Relaxed structures from a DFT study of CH3C(O)O adsorbed on Ru(10-11)

They can include metastable forms and reference structures, such as a clean host or a free molecule. Learned potentials proposed many of the starting structures, and made any amorphous part.

A slab (C2H3O2Ru56), relaxed in rev-vdW-DF2 with the first 28 atoms held:
63
Lattice="9.7555 0 0 -4.8777 9.4871 0 0 0 25" pbc="T T F"
Ru 3.493 0 6
Ru 8.371 1.355 6
Ru 3.493 2.711 6
Ru -1.385 4.066 6
Ru 3.493 5.421 6
Ru -1.385 6.777 6
Ru 3.493 8.132 6
Ru 0.866 0 6.343
Ru 5.743 1.355 6.343
Ru 0.866 2.711 6.343
Ru 5.744 4.066 6.343
Ru 0.866 5.421 6.343
Ru 5.744 6.777 6.343
Ru 0.866 8.132 6.343
Ru 7.241 0 8.058
Ru 2.363 1.355 8.058
Ru 7.241 2.711 8.058
Ru 2.363 4.066 8.058
Ru -2.515 5.421 8.058
Ru 2.363 6.777 8.058
Ru -2.515 8.132 8.058
Ru 4.614 0 8.401
Ru -0.264 1.355 8.401
Ru 4.614 2.711 8.401
Ru -0.264 4.066 8.401
Ru 4.614 5.421 8.401
Ru -0.264 6.777 8.401
Ru 4.614 8.132 8.401
Ru 1.228 2.72 10.149
Ru 6.104 6.784 10.149
Ru 1.226 8.141 10.149
Ru 1.229 0.012 10.152
Ru 6.108 1.363 10.156
Ru 6.108 4.075 10.156
Ru 1.228 5.427 10.151
Ru 8.349 0.016 10.495
Ru 3.49 1.361 10.48
Ru 8.333 2.716 10.519
Ru 3.492 4.075 10.48
Ru -1.408 5.417 10.494
Ru 3.48 6.788 10.483
Ru -1.399 8.134 10.482
Ru 0.163 1.363 12.143
Ru 4.999 2.716 12.133
Ru 0.164 4.071 12.142
Ru 5.019 5.434 12.14
Ru 0.135 6.776 12.143
Ru 5.011 8.145 12.145
Ru 0.141 9.486 12.138
Ru 2.356 0.002 12.425
Ru 2.358 2.718 12.425
Ru 2.357 5.435 12.426
Ru -2.533 6.805 12.422
Ru 2.346 8.117 12.423
Ru 7.264 1.343 12.504
Ru 7.264 4.093 12.504
O 7.353 1.593 14.552
O 7.371 3.849 14.554
C 7.389 2.721 15.146
C 7.495 2.711 16.645
H -1.218 2.485 16.919
H 6.862 1.919 17.062
H 7.224 3.688 17.057

A slab (C2H3O2Ru56), relaxed in rev-vdW-DF2 with the first 28 atoms held:
63
Lattice="9.7555 0 0 -4.8777 9.4871 0 0 0 25" pbc="T T F"
Ru 3.493 0 6
Ru 8.371 1.355 6
Ru 3.493 2.711 6
Ru -1.385 4.066 6
Ru 3.493 5.421 6
Ru -1.385 6.777 6
Ru 3.493 8.132 6
Ru 0.866 0 6.343
Ru 5.743 1.355 6.343
Ru 0.866 2.711 6.343
Ru 5.744 4.066 6.343
Ru 0.866 5.421 6.343
Ru 5.744 6.777 6.343
Ru 0.866 8.132 6.343
Ru 7.241 0 8.058
Ru 2.363 1.355 8.058
Ru 7.241 2.711 8.058
Ru 2.363 4.066 8.058
Ru -2.515 5.421 8.058
Ru 2.363 6.777 8.058
Ru -2.515 8.132 8.058
Ru 4.614 0 8.401
Ru -0.264 1.355 8.401
Ru 4.614 2.711 8.401
Ru -0.264 4.066 8.401
Ru 4.614 5.421 8.401
Ru -0.264 6.777 8.401
Ru 4.614 8.132 8.401
Ru 1.22 2.722 10.146
Ru 1.223 5.431 10.148
Ru 1.222 8.139 10.147
Ru 1.221 0.008 10.152
Ru 6.096 1.362 10.153
Ru 6.098 4.081 10.158
Ru 6.101 6.779 10.182
Ru 8.352 0.011 10.477
Ru 3.47 1.361 10.484
Ru 8.349 2.726 10.483
Ru 3.494 4.086 10.496
Ru -1.416 5.436 10.494
Ru 3.498 6.771 10.496
Ru -1.412 8.134 10.494
Ru 0.121 1.369 12.143
Ru 5.003 2.696 12.141
Ru 0.136 4.071 12.144
Ru 0.135 6.788 12.145
Ru 4.998 8.177 12.134
Ru 0.134 9.486 12.146
Ru 4.998 5.426 12.213
Ru 2.341 0.038 12.423
Ru 7.221 1.35 12.428
Ru 2.337 2.717 12.42
Ru 7.259 4.011 12.417
Ru 2.32 5.431 12.416
Ru 2.338 8.14 12.418
Ru -2.482 6.792 12.493
O 4.948 5.543 14.302
O -2.841 6.627 14.531
C 5.876 6.061 15.008
C 5.747 5.97 16.501
H 6.183 5.013 16.83
H 4.691 5.98 16.794
H -3.458 6.785 16.983

A slab (C2H3O2Ru56), relaxed in rev-vdW-DF2 with the first 28 atoms held:
63
Lattice="9.7555 0 0 -4.8777 9.4871 0 0 0 25" pbc="T T F"
Ru 3.493 0 6
Ru 8.371 1.355 6
Ru 3.493 2.711 6
Ru -1.385 4.066 6
Ru 3.493 5.421 6
Ru -1.385 6.777 6
Ru 3.493 8.132 6
Ru 0.866 0 6.343
Ru 5.743 1.355 6.343
Ru 0.866 2.711 6.343
Ru 5.744 4.066 6.343
Ru 0.866 5.421 6.343
Ru 5.744 6.777 6.343
Ru 0.866 8.132 6.343
Ru 7.241 0 8.058
Ru 2.363 1.355 8.058
Ru 7.241 2.711 8.058
Ru 2.363 4.066 8.058
Ru -2.515 5.421 8.058
Ru 2.363 6.777 8.058
Ru -2.515 8.132 8.058
Ru 4.614 0 8.401
Ru -0.264 1.355 8.401
Ru 4.614 2.711 8.401
Ru -0.264 4.066 8.401
Ru 4.614 5.421 8.401
Ru -0.264 6.777 8.401
Ru 4.614 8.132 8.401
Ru 6.114 1.359 10.129
Ru 1.234 8.146 10.127
Ru 1.214 0.007 10.179
Ru 1.216 2.709 10.167
Ru 6.102 4.074 10.151
Ru 1.226 5.431 10.151
Ru 6.095 6.795 10.167
Ru 8.345 0.005 10.49
Ru 3.474 1.362 10.477
Ru 8.347 2.714 10.491
Ru 3.469 4.068 10.479
Ru -1.405 5.431 10.48
Ru 3.467 6.785 10.487
Ru -1.404 8.138 10.476
Ru 5.037 0.005 12.134
Ru 5.033 2.71 12.138
Ru 0.13 4.086 12.137
Ru 5.01 5.413 12.134
Ru 0.152 6.79 12.138
Ru 0.157 1.38 12.175
Ru 5.035 8.118 12.177
Ru 2.413 0.005 12.434
Ru 2.375 2.732 12.425
Ru 7.218 4.099 12.425
Ru 2.341 5.405 12.423
Ru -2.502 6.77 12.427
Ru 7.189 1.393 12.504
Ru 2.306 8.114 12.503
O 8.671 1.144 14.045
O 3.789 8.35 14.041
C 9.156 0.002 14.431
H 0.989 0.895 15.565
H -3.903 8.576 15.57
C -4.516 9.485 15.581
H 9.519 0.006 16.509

A slab (C2H3O2Ru56), relaxed in rev-vdW-DF2 with the first 28 atoms held:
63
Lattice="9.7555 0 0 -4.8777 9.4871 0 0 0 25" pbc="T T F"
Ru 3.493 0 6
Ru 8.371 1.355 6
Ru 3.493 2.711 6
Ru -1.385 4.066 6
Ru 3.493 5.421 6
Ru -1.385 6.777 6
Ru 3.493 8.132 6
Ru 0.866 0 6.343
Ru 5.743 1.355 6.343
Ru 0.866 2.711 6.343
Ru 5.744 4.066 6.343
Ru 0.866 5.421 6.343
Ru 5.744 6.777 6.343
Ru 0.866 8.132 6.343
Ru 7.241 0 8.058
Ru 2.363 1.355 8.058
Ru 7.241 2.711 8.058
Ru 2.363 4.066 8.058
Ru -2.515 5.421 8.058
Ru 2.363 6.777 8.058
Ru -2.515 8.132 8.058
Ru 4.614 0 8.401
Ru -0.264 1.355 8.401
Ru 4.614 2.711 8.401
Ru -0.264 4.066 8.401
Ru 4.614 5.421 8.401
Ru -0.264 6.777 8.401
Ru 4.614 8.132 8.401
Ru 1.226 2.719 10.142
Ru 1.22 0.009 10.151
Ru 6.102 1.365 10.163
Ru 6.102 4.072 10.164
Ru 1.22 5.429 10.15
Ru 6.096 6.784 10.155
Ru 1.217 8.14 10.155
Ru 8.346 0.014 10.496
Ru 3.498 1.37 10.493
Ru 8.347 2.715 10.479
Ru 3.497 4.063 10.492
Ru -1.411 5.419 10.497
Ru 3.472 6.79 10.482
Ru -1.408 8.132 10.482
Ru 0.146 1.357 12.138
Ru 0.143 4.078 12.137
Ru 5.009 5.447 12.141
Ru 0.13 6.779 12.149
Ru 5.005 8.141 12.149
Ru 0.132 9.474 12.142
Ru 4.966 2.717 12.198
Ru 2.343 0 12.421
Ru 2.315 2.719 12.409
Ru 2.343 5.435 12.421
Ru -2.537 6.795 12.426
Ru 2.341 8.127 12.428
Ru 7.267 1.348 12.455
Ru 7.269 4.083 12.456
O 7.222 2.71 14.248
O 4.969 2.72 14.317
C 6.089 2.714 14.895
C 6.163 2.71 16.389
H 6.714 1.817 16.717
H 6.737 3.587 16.722
H 5.161 2.721 16.828
